Relaxed point defects in AgZn2InO4 (I-42m)

Each is one defect in a periodic cell, named by the atoms that it adds and removes. Nearby atoms may have rearranged, and its site needn't be the most stable one. Unless it was free, the lattice is the bulk crystal's, which may come from another functional.

O in place of one Ag atom (Ag7In8O33Zn16, charge -1), loosely relaxed in r2SCAN:
64
Lattice="-9.5157 0 0 0 -9.5157 0 -4.7578 -4.7578 9.728" pbc="T T T"
Ag -4.624 -9.486 0.004
In -7.181 -2.237 0.023
Ag -4.642 -4.806 0.097
In -2.352 -2.156 0.095
O -3.318 -6.272 1.212
O -6.07 -3.434 1.319
O -6.073 -8.276 1.375
O -8.245 -6.089 1.382
O -1.276 -3.388 1.361
O -8.228 -1.228 1.445
O -1.229 -8.297 1.628
O -3.515 -1.242 1.551
Zn -2.357 -4.851 2.211
Zn -4.691 -7.191 2.299
Zn -7.134 -4.767 2.336
Zn -9.504 -2.305 2.429
Zn -7.159 -9.508 2.492
Zn -9.473 -7.158 2.513
Zn -4.829 -2.391 2.459
Zn -2.349 -9.533 2.606
O -5.78 -5.848 3.32
O -3.652 -3.766 3.303
O -10.643 -5.815 3.434
O -8.424 -3.704 3.409
O -3.747 -8.428 3.54
O -10.583 -10.658 3.648
O -5.899 -10.649 3.566
O -8.35 -8.38 3.628
Ag -11.748 -7.298 4.833
In -4.699 -4.804 4.759
In -9.61 -4.691 4.801
Ag -2.619 -2.468 4.832
Ag -7.436 -11.846 4.904
In -4.829 -9.522 4.922
Ag -6.898 -7.016 4.892
In -9.474 -9.492 4.953
O -5.816 -3.626 6.048
O -8.512 -5.865 6.119
O -3.594 -5.857 6.151
O -10.615 -3.59 6.228
O -3.653 -10.55 6.288
O -8.406 -10.507 6.417
O -10.555 -8.441 6.38
O -5.845 -8.436 6.376
Zn -7.231 -4.64 6.981
Zn -4.72 -11.966 7.238
Zn -4.655 -7.106 7.243
Zn -11.883 -4.737 7.267
Zn -9.561 -11.831 7.364
Zn -11.896 -9.499 7.396
Zn -9.47 -7.098 7.355
Zn -7.091 -9.514 7.532
O -6.145 -5.976 8.021
O -8.239 -13.005 8.204
O -13.004 -13.041 8.289
O -10.791 -5.998 8.344
O -6.016 -10.968 8.362
O -10.857 -10.811 8.442
O -12.982 -8.156 8.385
O -8.143 -8.09 8.455
O -5.989 -5.117 9.339
In -6.893 -12.353 9.676
In -11.994 -12.011 9.725
Ag -4.826 -9.54 9.696

O in place of one Ag atom (Ag7In8O33Zn16, charge -3), loosely relaxed in r2SCAN:
64
Lattice="-9.5157 0 0 0 -9.5157 0 -4.7578 -4.7578 9.728" pbc="T T T"
Ag -4.943 -9.489 0.013
In -7.357 -2.022 0.168
O -7.761 -9.497 0.259
O -3.409 -5.987 1.247
O -8.216 -6.161 1.279
O -6.081 -3.365 1.309
O -1.311 -8.296 1.358
O -1.333 -3.453 1.364
O -3.473 -1.24 1.367
O -5.93 -8.034 1.477
O -8.114 -1.699 2.132
Zn -7.242 -9.426 2.257
Zn -9.549 -7.183 2.326
Zn -7.167 -4.757 2.273
Zn -4.644 -6.996 2.403
Zn -2.416 -4.741 2.377
Zn -4.805 -2.314 2.4
Zn -2.388 -9.498 2.456
Zn -9.7 -2.549 2.658
O -5.756 -10.444 3.426
O -10.69 -5.903 3.384
O -5.789 -5.7 3.397
O -3.671 -3.617 3.429
O -8.491 -8.383 3.517
O -3.574 -8.273 3.511
O -8.525 -3.992 3.5
O -10.773 -10.663 3.612
Ag -7.252 -2.327 4.484
Ag -6.989 -7.069 4.711
In -9.521 -9.579 4.846
In -4.785 -9.317 4.816
In -9.561 -5.012 4.913
In -4.761 -4.658 4.862
Ag -11.676 -7.152 5.006
Ag -2.556 -11.963 5.137
O -6.021 -3.595 6.099
O -8.422 -10.648 6.239
O -3.726 -5.878 6.168
O -10.559 -3.789 6.226
O -3.753 -10.362 6.252
O -10.565 -8.56 6.343
O -5.914 -8.373 6.293
O -8.385 -6.003 6.287
Zn -4.914 -11.781 7.115
Zn -9.55 -11.945 7.265
Zn -7.19 -9.515 7.308
Zn -4.788 -7.087 7.342
Zn -7.137 -4.774 7.257
Zn -9.497 -7.244 7.396
Zn -11.959 -4.822 7.359
Zn -11.938 -9.505 7.462
O -12.984 -12.769 7.798
O -8.247 -13.03 8.313
O -10.865 -10.935 8.348
O -6.108 -10.809 8.326
O -10.812 -6.148 8.28
O -6.036 -5.968 8.343
O -8.185 -8.263 8.449
O -12.992 -8.089 8.444
In -12.042 -12.243 9.612
In -7.111 -11.997 9.697
Ag -14.242 -9.538 9.717
Ag -9.768 -9.544 9.708
In -7.094 -7.032 9.72

O in place of one Zn atom (Ag8In8O33Zn15, charge -2), loosely relaxed in r2SCAN:
64
Lattice="-9.5157 0 0 0 -9.5157 0 -4.7578 -4.7578 9.728" pbc="T T T"
Ag -9.47 -9.118 0.085
In -2.128 -7.158 0.123
O -5.987 -8.207 1.23
O -6.01 -3.538 1.219
O -8.018 -5.826 1.279
O -1.177 -3.509 1.284
O -8.254 -1.287 1.254
O -3.426 -1.347 1.301
O -3.308 -6.104 1.456
O -1.4 -8.568 1.688
Zn -6.98 -9.631 2.208
Zn -4.74 -2.478 2.243
Zn -4.744 -7.167 2.399
Zn -2.287 -4.67 2.437
Zn -9.452 -2.418 2.404
Zn -7.018 -4.736 2.477
Zn -2.577 -9.849 2.735
O -10.363 -7.92 2.926
O -5.817 -10.828 3.295
O -3.688 -3.603 3.384
O -3.897 -8.6 3.457
O -5.761 -5.87 3.495
O -8.337 -3.653 3.479
O -10.552 -10.77 3.552
O -7.498 -8.87 3.912
O -11.112 -5.292 4.077
In -9.454 -9.283 4.559
Ag -2.557 -7.216 4.667
In -5.269 -9.478 4.777
In -4.588 -4.773 4.818
Ag -7.5 -6.941 4.869
In -9.467 -4.581 4.949
Ag -7.154 -11.769 4.962
Ag -2.466 -2.463 5.03
O -3.834 -10.457 6.074
O -10.558 -8.374 6.125
O -8.516 -10.464 6.17
O -5.775 -3.674 6.165
O -5.941 -8.272 6.303
O -3.647 -5.813 6.323
O -8.407 -5.681 6.378
O -10.493 -3.544 6.449
Zn -11.945 -9.443 7.067
Zn -4.759 -11.805 7.163
Zn -7.253 -9.408 7.231
Zn -9.551 -7.118 7.252
Zn -4.745 -7.109 7.29
Zn -11.853 -4.705 7.272
Zn -7.011 -4.654 7.35
Zn -9.395 -11.728 7.365
O -6.158 -10.766 8.203
O -10.844 -10.664 8.224
O -12.98 -12.887 8.278
O -13.07 -8.323 8.302
O -10.873 -6.086 8.313
O -8.083 -12.871 8.439
O -8.262 -8.139 8.367
O -5.925 -5.924 8.418
In -11.962 -7.253 9.647
Ag -9.451 -4.825 9.573
In -11.846 -11.782 9.656
Ag -4.787 -9.988 9.69
Ag -9.37 -9.728 9.717
In -7.021 -7.128 9.673

O in place of one Zn atom (Ag8In8O33Zn15, charge -1, atomic moments summing to 0.9 μB), loosely relaxed in r2SCAN:
64
Lattice="-9.5157 0 0 0 -9.5157 0 -4.7578 -4.7578 9.728" pbc="T T T"
Ag -4.634 -4.956 0
Ag -9.53 -9.131 0.132
In -2.178 -7.106 0.112
O -5.968 -8.225 1.241
O -6.033 -3.522 1.225
O -8.026 -5.876 1.28
O -1.167 -3.496 1.273
O -8.266 -1.265 1.258
O -3.402 -1.323 1.286
O -3.325 -6.088 1.491
O -1.455 -8.477 1.769
Zn -6.985 -9.629 2.221
Zn -4.74 -2.457 2.204
Zn -4.76 -7.182 2.413
Zn -2.307 -4.614 2.41
Zn -9.454 -2.401 2.402
Zn -7.032 -4.754 2.454
Zn -2.598 -9.87 2.756
O -10.406 -7.833 2.96
O -5.766 -10.782 3.291
O -3.7 -3.581 3.372
O -5.787 -5.884 3.492
O -8.329 -3.638 3.468
O -10.549 -10.744 3.559
O -3.815 -8.54 3.56
O -7.548 -8.884 3.915
O -11.07 -5.215 4.062
Ag -2.39 -7.088 4.459
In -9.433 -9.361 4.659
In -5.236 -9.474 4.807
In -4.64 -4.748 4.789
Ag -7.11 -11.762 4.944
Ag -7.528 -6.962 4.88
In -9.407 -4.55 4.974
Ag -2.467 -2.49 5.032
O -3.818 -10.475 6.087
O -10.597 -8.362 6.1
O -3.576 -5.939 6.128
O -8.491 -10.515 6.22
O -5.765 -3.688 6.188
O -5.951 -8.268 6.302
O -8.398 -5.69 6.399
O -10.501 -3.56 6.447
Zn -11.941 -9.455 7.091
Zn -4.749 -11.81 7.179
Zn -11.887 -4.741 7.215
Zn -7.252 -9.398 7.252
Zn -9.566 -7.129 7.256
Zn -4.714 -7.115 7.255
Zn -9.408 -11.765 7.401
Zn -7.002 -4.667 7.375
O -6.156 -10.759 8.204
O -10.85 -10.687 8.24
O -13.001 -12.952 8.277
O -13.081 -8.332 8.301
O -10.918 -6.102 8.28
O -8.272 -8.131 8.377
O -5.869 -5.925 8.405
O -8.087 -12.903 8.466
Ag -9.499 -4.877 9.542
In -11.854 -11.833 9.649
In -11.993 -7.247 9.649
Ag -4.774 -10.02 9.691
In -7.001 -7.116 9.652

O in place of one In atom (Ag8In7O33Zn16, charge +1, atomic moments summing to 1.9 μB), loosely relaxed in r2SCAN:
64
Lattice="-9.5157 0 0 0 -9.5157 0 -4.7578 -4.7578 9.728" pbc="T T T"
Ag -9.502 -9.517 0.124
In -7.25 -7.225 0.083
In -2.301 -2.276 0.094
O -1.393 -8.14 1.271
O -8.143 -1.367 1.307
O -6.042 -8.261 1.409
O -8.277 -6.025 1.416
O -3.507 -6.009 1.39
O -6.021 -3.505 1.405
O -1.259 -3.5 1.39
O -3.533 -1.249 1.391
Zn -7.138 -9.607 2.441
Zn -2.418 -9.409 2.395
Zn -9.647 -7.128 2.408
Zn -4.767 -7.127 2.439
Zn -2.385 -4.754 2.444
Zn -9.442 -2.376 2.405
Zn -7.148 -4.755 2.454
Zn -4.768 -2.382 2.456
O -10.612 -10.561 3.182
O -8.473 -8.428 3.219
O -5.879 -10.65 3.539
O -3.658 -8.368 3.514
O -10.665 -5.867 3.522
O -5.888 -5.877 3.526
O -8.398 -3.633 3.52
O -3.592 -3.586 3.54
Ag -7.261 -7.422 4.633
Ag -11.558 -11.716 4.65
In -4.747 -9.513 4.844
In -9.504 -4.779 4.839
In -4.748 -4.744 4.828
Ag -11.688 -7.35 5.046
Ag -7.359 -11.687 5.055
O -9.551 -9.545 5.68
O -3.633 -10.68 6.149
O -5.829 -8.347 6.189
O -8.346 -5.87 6.16
O -3.64 -5.873 6.161
O -10.669 -3.674 6.179
O -5.881 -3.635 6.156
O -8.682 -10.36 6.51
O -10.372 -8.673 6.506
Zn -4.772 -11.918 7.224
Zn -7.101 -4.752 7.237
Zn -7.055 -9.328 7.339
Zn -4.737 -7.081 7.275
Zn -9.355 -7.044 7.335
Zn -11.941 -4.772 7.256
Zn -9.686 -11.99 7.361
Zn -11.995 -9.679 7.353
O -8.24 -12.956 8.237
O -6.098 -10.79 8.213
O -10.803 -6.083 8.244
O -13.025 -13.002 8.309
O -12.956 -8.238 8.261
O -6.024 -6.006 8.334
O -10.902 -10.896 8.429
O -8.144 -8.127 8.422
In -7.233 -11.797 9.638
Ag -9.52 -9.509 9.615
Ag -4.783 -9.54 9.676
In -11.811 -7.22 9.668
Ag -9.535 -4.742 9.679

O in place of one In atom (Ag8In7O33Zn16, charge -1), loosely relaxed in r2SCAN:
64
Lattice="-9.5157 0 0 0 -9.5157 0 -4.7578 -4.7578 9.728" pbc="T T T"
In -2.299 -2.259 0.034
Ag -9.541 -9.467 0.105
Ag -4.923 -9.527 0.094
In -7.24 -7.227 0.061
Ag -0.069 -4.688 0.1
O -1.425 -8.135 1.301
O -8.152 -1.395 1.253
O -3.514 -6.028 1.413
O -6.021 -3.532 1.36
O -3.454 -1.265 1.446
O -6.124 -8.2 1.53
O -8.248 -6.071 1.46
O -1.32 -3.362 1.505
Zn -9.692 -7.052 2.349
Zn -7.089 -9.698 2.361
Zn -2.49 -9.365 2.408
Zn -2.457 -4.706 2.435
Zn -9.344 -2.446 2.412
Zn -4.74 -2.444 2.406
Zn -4.767 -7.104 2.512
Zn -7.111 -4.768 2.468
O -10.379 -10.366 3.216
O -8.682 -8.662 3.183
O -5.804 -10.672 3.463
O -10.65 -5.754 3.455
O -3.671 -8.361 3.579
O -5.901 -5.88 3.567
O -8.338 -3.647 3.553
O -3.667 -3.632 3.559
O -9.553 -9.473 4.037
Ag -11.693 -11.676 4.675
Ag -7.374 -7.387 4.675
In -4.767 -9.526 4.894
In -9.483 -4.74 4.882
In -4.792 -4.749 4.905
Ag -7.264 -11.337 5.011
Ag -11.407 -7.22 4.978
O -3.672 -10.688 6.204
O -5.885 -8.387 6.211
O -8.377 -5.887 6.202
O -3.648 -5.894 6.184
O -10.67 -3.668 6.188
O -5.917 -3.631 6.214
O -10.633 -8.49 6.464
O -8.449 -10.658 6.59
Zn -9.472 -7.202 7.243
Zn -9.601 -11.956 7.319
Zn -4.794 -11.925 7.282
Zn -11.892 -9.629 7.277
Zn -7.152 -9.471 7.315
Zn -4.738 -7.146 7.254
Zn -11.911 -4.798 7.252
Zn -7.135 -4.76 7.276
O -13.013 -13.037 8.319
O -13.05 -8.308 8.323
O -10.78 -6.044 8.309
O -5.987 -6.013 8.319
O -8.298 -13.111 8.389
O -10.908 -10.92 8.433
O -5.994 -10.785 8.382
O -8.143 -8.122 8.417
Ag -9.476 -9.559 9.543
In -7.277 -11.818 9.618
In -11.818 -7.272 9.603

O in place of one In atom (Ag8In7O33Zn16, charge -3), loosely relaxed in r2SCAN:
64
Lattice="-9.5157 0 0 0 -9.5157 0 -4.7578 -4.7578 9.728" pbc="T T T"
In -7.261 -7.237 0.099
Ag -0.202 -4.826 0.11
In -2.206 -2.349 0.092
Ag -9.389 -9.59 0.191
O -5.806 -8.269 1.138
O -1.393 -8.214 1.213
O -8.307 -6.02 1.367
O -3.451 -5.965 1.381
O -6.031 -3.591 1.372
O -8.044 -1.404 1.381
O -3.483 -1.401 1.436
O -1.211 -3.391 1.584
Zn -6.856 -9.601 2.29
Zn -2.578 -9.351 2.327
Zn -4.853 -7.048 2.361
Zn -4.704 -2.58 2.44
Zn -7.202 -4.843 2.456
Zn -2.284 -4.817 2.501
Zn -9.316 -2.33 2.568
Zn -9.621 -7.586 2.66
O -7.852 -8.201 3.038
O -10.656 -10.502 3.142
O -5.713 -10.729 3.444
O -3.809 -8.335 3.445
O -10.608 -5.993 3.536
O -5.865 -5.836 3.494
O -8.365 -3.695 3.606
O -3.559 -3.718 3.562
O -10.389 -9.162 3.868
Ag -11.603 -11.714 4.79
Ag -7.313 -11.389 4.905
In -4.816 -9.475 4.854
Ag -7.737 -7.297 4.901
In -9.516 -4.858 4.881
In -4.758 -4.794 4.861
Ag -11.751 -7.534 5.06
O -3.677 -10.619 6.161
O -5.899 -8.341 6.192
O -3.662 -5.878 6.234
O -10.648 -3.743 6.223
O -5.866 -3.62 6.15
O -8.566 -10.542 6.373
O -8.389 -5.811 6.376
O -10.697 -8.284 6.8
Zn -9.617 -11.858 7.23
Zn -4.791 -11.866 7.227
Zn -7.25 -9.438 7.186
Zn -11.966 -9.577 7.308
Zn -4.765 -7.133 7.278
Zn -11.965 -4.76 7.325
Zn -7.044 -4.684 7.31
Zn -9.464 -7.06 7.486
O -8.198 -12.889 8.248
O -6.056 -10.726 8.219
O -13.094 -12.982 8.325
O -10.975 -10.944 8.363
O -13.156 -8.286 8.416
O -5.986 -5.984 8.37
O -8.108 -8.157 8.47
O -10.857 -5.901 8.483
Ag -9.547 -9.623 9.509
In -7.166 -11.745 9.638
In -11.834 -7.298 9.642
Ag -9.14 -4.847 9.601

O in place of one In atom (Ag8In7O33Zn16, charge -2, atomic moments summing to 0.9 μB), loosely relaxed in r2SCAN:
64
Lattice="-9.5157 0 0 0 -9.5157 0 -4.7578 -4.7578 9.728" pbc="T T T"
In -7.262 -7.212 0.032
In -7.153 -2.483 0.003
Ag -9.383 -9.466 0.1
Ag -0.296 -4.733 0.12
In -2.201 -2.418 0.06
O -5.91 -8.25 1.201
O -1.393 -8.177 1.231
O -8.33 -6.019 1.33
O -3.445 -5.953 1.389
O -6.072 -3.562 1.403
O -8.173 -1.356 1.426
O -3.481 -1.444 1.373
O -1.225 -3.354 1.655
Zn -2.634 -9.377 2.163
Zn -6.952 -9.579 2.333
Zn -4.839 -7.048 2.346
Zn -4.713 -2.573 2.438
Zn -9.579 -7.348 2.506
Zn -7.216 -4.833 2.463
Zn -2.311 -4.805 2.553
Zn -9.372 -2.309 2.65
O -8.028 -8.269 3.145
O -10.722 -10.339 3.266
O -5.717 -10.696 3.405
O -3.757 -8.347 3.407
O -10.611 -5.967 3.549
O -5.887 -5.869 3.484
O -8.371 -3.683 3.623
O -3.599 -3.709 3.589
O -10.256 -9.137 3.918
Ag -11.599 -11.791 4.792
In -4.801 -9.484 4.828
Ag -7.233 -11.386 4.908
Ag -7.685 -7.229 4.912
In -9.476 -4.882 4.907
In -4.759 -4.86 4.87
Ag -11.745 -7.713 4.963
O -3.644 -10.595 6.15
O -5.882 -8.353 6.175
O -3.594 -5.99 6.163
O -10.628 -3.769 6.232
O -5.835 -3.678 6.171
O -8.522 -10.595 6.367
O -8.381 -5.823 6.437
O -10.681 -8.275 6.674
Zn -9.597 -11.884 7.23
Zn -4.749 -11.885 7.171
Zn -7.218 -9.466 7.171
Zn -11.926 -9.545 7.327
Zn -4.743 -7.177 7.279
Zn -11.918 -4.85 7.284
Zn -7.03 -4.701 7.346
Zn -9.478 -7.102 7.504
O -13.027 -13.009 8.243
O -5.983 -10.737 8.227
O -8.176 -12.888 8.276
O -10.931 -10.921 8.352
O -13.118 -8.304 8.445
O -5.954 -6.026 8.387
O -8.121 -8.218 8.457
O -10.848 -5.965 8.517
In -7.158 -11.707 9.628
Ag -9.599 -9.592 9.583
Ag -9.208 -4.772 9.638

O in place of one In atom (Ag8In7O33Zn16, charge -4, atomic moments summing to 0.9 μB), relaxed in r2SCAN:
64
Lattice="-9.5157 0 0 0 -9.5157 0 -4.7578 -4.7578 9.728" pbc="T T T"
In -7.309 -7.294 0.015
In -2.255 -2.074 0.338
Ag -9.524 -9.354 0.372
O -1.332 -3.73 1.207
O -1.524 -7.929 1.305
O -3.621 -5.988 1.334
O -5.933 -3.613 1.291
O -8.073 -1.403 1.324
O -3.82 -1.095 1.306
O -8.278 -6.103 1.389
O -6.145 -8.219 1.486
Zn -2.549 -9.306 2.338
Zn -9.439 -2.572 2.294
O -1.308 -1.247 2.28
Zn -4.779 -7.115 2.438
Zn -7.072 -4.918 2.412
Zn -2.468 -4.783 2.394
Zn -4.794 -2.359 2.409
Zn -7.312 -9.5 2.49
Zn -9.692 -7.017 2.485
O -8.693 -8.441 3.27
O -8.341 -3.789 3.281
O -5.804 -10.543 3.497
O -5.853 -5.907 3.549
O -3.645 -3.555 3.472
O -3.654 -8.296 3.572
O -10.667 -5.65 3.575
Ag -11.436 -11.545 4.519
Ag -7.405 -11.24 4.673
In -4.719 -4.727 4.807
In -4.749 -9.416 4.906
Ag -7.522 -7.733 4.885
In -9.485 -4.395 4.944
Ag -11.226 -7.249 4.997
O -9.222 -11.753 5.382
O -3.578 -10.627 6.091
O -3.717 -5.975 6.104
O -8.352 -5.771 6.106
O -5.826 -3.62 6.134
O -5.881 -8.358 6.308
O -10.913 -3.807 6.359
O -10.401 -8.478 6.508
Zn -4.688 -11.914 7.177
Zn -11.824 -9.535 7.166
Zn -7.023 -4.798 7.204
Zn -9.669 -11.927 7.265
Zn -9.381 -7.015 7.277
Zn -4.808 -7.025 7.328
Zn -12.049 -4.964 7.304
Zn -7.003 -9.312 7.584
O -8.449 -10.498 8.073
O -8.163 -13.129 8.229
O -12.941 -8.147 8.171
O -13.122 -13.131 8.332
O -5.766 -10.764 8.333
O -11.051 -10.845 8.432
O -10.768 -6.024 8.37
O -8.086 -7.861 8.543
O -5.961 -5.94 8.453
Ag -9.55 -9.384 9.441
In -7.272 -11.696 9.482
Ag -9.654 -13.889 9.616
Ag -13.954 -9.396 9.689
In -11.795 -7.233 9.654

Ag in place of one O atom (Ag9In8O31Zn16, charge +1), loosely relaxed in r2SCAN:
64
Lattice="-9.5157 0 0 0 -9.5157 0 -4.7578 -4.7578 9.728" pbc="T T T"
In -7.201 -7.176 0.004
In -2.324 -2.329 0.024
Ag -4.788 -0.299 0
O -5.97 -8.204 1.325
O -8.216 -5.92 1.301
O -1.306 -8.1 1.366
O -3.474 -6.029 1.387
O -6.023 -3.474 1.412
O -8.105 -1.323 1.386
O -1.278 -3.382 1.497
O -3.378 -1.27 1.469
Zn -6.546 -9.842 2.147
Zn -9.865 -6.489 2.076
Zn -2.497 -4.663 2.441
Zn -4.635 -2.486 2.431
Zn -2.359 -9.427 2.505
Ag -8.763 -8.709 2.531
Zn -4.763 -7.087 2.452
Zn -7.104 -4.749 2.468
Zn -9.434 -2.365 2.529
O -5.667 -10.747 3.545
O -10.443 -10.431 3.478
O -3.696 -8.386 3.484
O -10.732 -5.691 3.54
O -8.368 -3.669 3.532
O -5.966 -5.96 3.55
O -3.703 -3.707 3.608
Ag -7.438 -7.471 4.551
Ag -11.731 -11.795 4.763
Ag -7.201 -11.638 4.942
In -4.709 -9.492 4.903
Ag -11.766 -7.209 4.927
In -4.862 -4.826 4.896
In -9.484 -4.743 4.903
In -9.363 -9.405 5.054
O -3.672 -10.662 6.243
O -5.915 -8.405 6.181
O -8.38 -5.946 6.167
O -3.718 -5.902 6.229
O -5.939 -3.674 6.218
O -10.653 -3.715 6.253
O -10.628 -8.475 6.395
O -8.495 -10.656 6.464
Zn -4.785 -11.954 7.237
Zn -11.96 -4.804 7.247
Zn -11.929 -9.605 7.329
Zn -7.107 -9.509 7.32
Zn -4.804 -7.175 7.267
Zn -9.495 -7.129 7.304
Zn -7.171 -4.807 7.26
Zn -9.616 -11.99 7.365
O -13.005 -13.005 8.309
O -6.07 -10.891 8.322
O -13.076 -8.309 8.34
O -10.886 -6.102 8.301
O -6.033 -6.03 8.334
O -8.317 -13.13 8.371
O -10.84 -10.85 8.408
O -8.158 -8.168 8.355
Ag -9.499 -9.457 9.635
In -7.288 -11.919 9.654
Ag -5.066 -9.442 9.679
In -11.903 -7.293 9.671
Ag -14.247 -4.787 9.693

Ag in place of one O atom (Ag9In8O31Zn16, charge +3), loosely relaxed in r2SCAN:
64
Lattice="-9.5157 0 0 0 -9.5157 0 -4.7578 -4.7578 9.728" pbc="T T T"
In -7.187 -7.225 0.045
Ag -4.921 -9.549 0.089
Ag -0.076 -4.849 0.091
O -1.311 -8.247 1.308
O -6.013 -3.505 1.329
O -1.318 -3.376 1.333
O -8.253 -1.299 1.277
O -3.417 -1.246 1.348
O -3.518 -6.088 1.405
O -6.159 -8.206 1.6
O -8.189 -6.161 1.555
Zn -9.896 -6.819 2.148
Zn -6.875 -9.902 2.199
Zn -2.514 -4.629 2.304
Zn -4.669 -2.446 2.332
Zn -9.517 -2.341 2.403
Zn -2.339 -9.51 2.458
Zn -7.077 -4.695 2.461
Zn -4.696 -7.138 2.557
O -10.765 -5.677 3.405
O -8.426 -3.64 3.423
O -5.749 -10.747 3.464
O -10.409 -10.434 3.474
O -3.601 -8.431 3.535
Ag -7.586 -7.548 3.492
O -5.922 -5.911 3.538
O -3.691 -3.653 3.51
Ag -11.789 -11.779 4.672
In -4.651 -9.643 4.818
Ag -11.494 -7.186 4.828
In -9.61 -4.632 4.779
Ag -7.273 -11.721 4.879
In -9.363 -9.355 4.902
In -4.775 -4.782 4.864
Ag -7.186 -7.199 6.003
O -3.589 -5.913 6.128
O -3.653 -10.726 6.249
O -8.603 -5.776 6.206
O -10.693 -3.634 6.215
O -5.886 -3.63 6.171
O -5.767 -8.613 6.26
O -10.662 -8.525 6.331
O -8.512 -10.585 6.353
Zn -4.572 -7.199 7.205
Zn -7.216 -4.587 7.21
Zn -4.764 -11.966 7.304
Zn -9.647 -11.899 7.312
Zn -11.925 -9.667 7.333
Zn -9.706 -7.128 7.339
Zn -11.951 -4.752 7.26
Zn -7.133 -9.67 7.401
O -6.128 -6.125 7.992
O -8.198 -8.128 8.225
O -8.382 -13.048 8.342
O -13.041 -8.363 8.347
O -13.034 -13.056 8.393
O -6.054 -10.922 8.404
O -10.913 -6.036 8.368
O -10.84 -10.842 8.474
Ag -9.319 -9.474 9.629
In -7.1 -7.032 9.628
Ag -4.958 -4.914 9.586
In -7.294 -11.967 9.7
In -11.94 -7.266 9.681

Ag in place of one O atom (Ag9In8O31Zn16, charge +2, atomic moments summing to 0.9 μB), relaxed in r2SCAN:
64
Lattice="-9.5157 0 0 0 -9.5157 0 -4.7578 -4.7578 9.728" pbc="T T T"
In -7.18 -7.207 0.03
Ag -0.078 -4.839 0.06
Ag -4.925 -0.06 0.074
O -1.336 -8.228 1.315
O -1.315 -3.389 1.34
O -8.234 -1.323 1.291
O -3.529 -6.077 1.411
O -6.02 -3.516 1.353
O -3.423 -1.265 1.351
O -8.194 -6.132 1.516
O -6.142 -8.207 1.562
Zn -6.888 -9.884 2.23
Zn -9.88 -6.831 2.166
Zn -2.506 -4.64 2.318
Zn -4.661 -2.464 2.343
Zn -9.519 -2.351 2.417
Zn -2.35 -9.516 2.456
Zn -7.098 -4.705 2.473
Zn -4.712 -7.138 2.551
Ag -7.637 -7.612 3.429
O -10.744 -5.677 3.409
O -8.424 -3.635 3.449
O -5.73 -10.752 3.459
O -10.425 -10.439 3.46
O -3.63 -8.446 3.517
O -5.949 -5.934 3.55
O -3.703 -3.683 3.523
Ag -11.775 -11.784 4.654
In -4.65 -9.651 4.836
In -9.302 -9.315 4.832
Ag -11.614 -7.169 4.843
In -9.614 -4.638 4.8
Ag -7.243 -11.687 4.885
In -4.808 -4.79 4.873
Ag -7.158 -7.18 5.952
O -3.634 -5.892 6.166
O -8.603 -5.735 6.241
O -10.712 -3.633 6.227
O -5.897 -3.627 6.185
O -3.634 -10.74 6.253
O -8.525 -10.588 6.33
O -5.727 -8.622 6.286
O -10.618 -8.521 6.286
Zn -4.594 -7.206 7.233
Zn -7.21 -4.605 7.237
Zn -4.763 -11.961 7.309
Zn -9.641 -11.896 7.294
Zn -11.885 -9.647 7.289
Zn -9.67 -7.135 7.311
Zn -11.953 -4.755 7.269
Zn -7.139 -9.653 7.361
O -6.096 -6.099 8.057
O -8.183 -8.138 8.233
O -13.009 -8.366 8.339
O -10.908 -6.06 8.35
O -13.033 -13.049 8.399
O -8.383 -13.043 8.352
O -6.071 -10.916 8.388
O -10.831 -10.833 8.459
Ag -9.347 -9.46 9.623
In -7.093 -7.041 9.636
Ag -4.936 -4.895 9.645
In -7.303 -11.944 9.698
In -11.922 -7.275 9.686

Ag in place of one Zn atom (Ag9In8O32Zn15, charge -1), relaxed in r2SCAN:
64
Lattice="-9.5157 0 0 0 -9.5157 0 -4.7578 -4.7578 9.728" pbc="T T T"
Ag -9.48 -9.182 0.045
In -7.173 -7.122 0.012
In -2.33 -7.126 0.035
Ag -0.032 -5.117 0.022
O -6.039 -8.238 1.339
O -1.226 -3.479 1.303
O -6.06 -3.445 1.307
O -8.278 -1.296 1.293
O -3.444 -1.337 1.312
O -1.432 -8.334 1.414
O -3.464 -6.026 1.379
O -8.079 -5.914 1.391
Zn -7.077 -9.623 2.315
Zn -4.759 -2.388 2.309
Zn -4.768 -7.131 2.391
Zn -2.412 -4.654 2.36
Zn -9.512 -2.377 2.406
Zn -2.455 -9.594 2.456
Zn -7.066 -4.682 2.471
Ag -9.517 -7.12 2.948
O -5.799 -10.665 3.397
O -3.751 -8.459 3.444
O -3.726 -3.617 3.412
O -10.652 -10.671 3.484
O -5.806 -5.839 3.473
O -8.381 -3.594 3.496
O -8.138 -8.742 3.657
O -10.885 -5.53 3.713
In -4.867 -9.509 4.833
Ag -11.824 -7.319 4.791
Ag -7.293 -6.997 4.846
In -4.672 -4.778 4.836
Ag -7.071 -11.778 4.946
In -9.556 -9.59 4.864
In -9.47 -4.656 4.893
Ag -2.437 -2.496 4.937
O -3.716 -10.563 6.202
O -5.894 -8.364 6.199
O -3.618 -5.894 6.206
O -5.797 -3.701 6.212
O -8.474 -10.62 6.303
O -10.57 -8.474 6.301
O -8.455 -5.755 6.338
O -10.561 -3.628 6.327
Zn -4.757 -11.885 7.246
Zn -7.164 -9.477 7.233
Zn -11.873 -4.783 7.245
Zn -11.94 -9.524 7.285
Zn -9.513 -7.131 7.301
Zn -4.754 -7.128 7.253
Zn -7.082 -4.714 7.323
Zn -9.508 -11.879 7.403
O -6.117 -10.811 8.245
O -12.932 -12.961 8.254
O -10.849 -10.789 8.346
O -13.09 -8.296 8.324
O -8.166 -8.162 8.31
O -10.871 -6.108 8.309
O -5.944 -5.974 8.333
O -8.184 -12.964 8.372
Ag -9.464 -9.497 9.657
In -11.992 -7.203 9.669
In -7.025 -7.094 9.67
Ag -9.529 -4.817 9.653
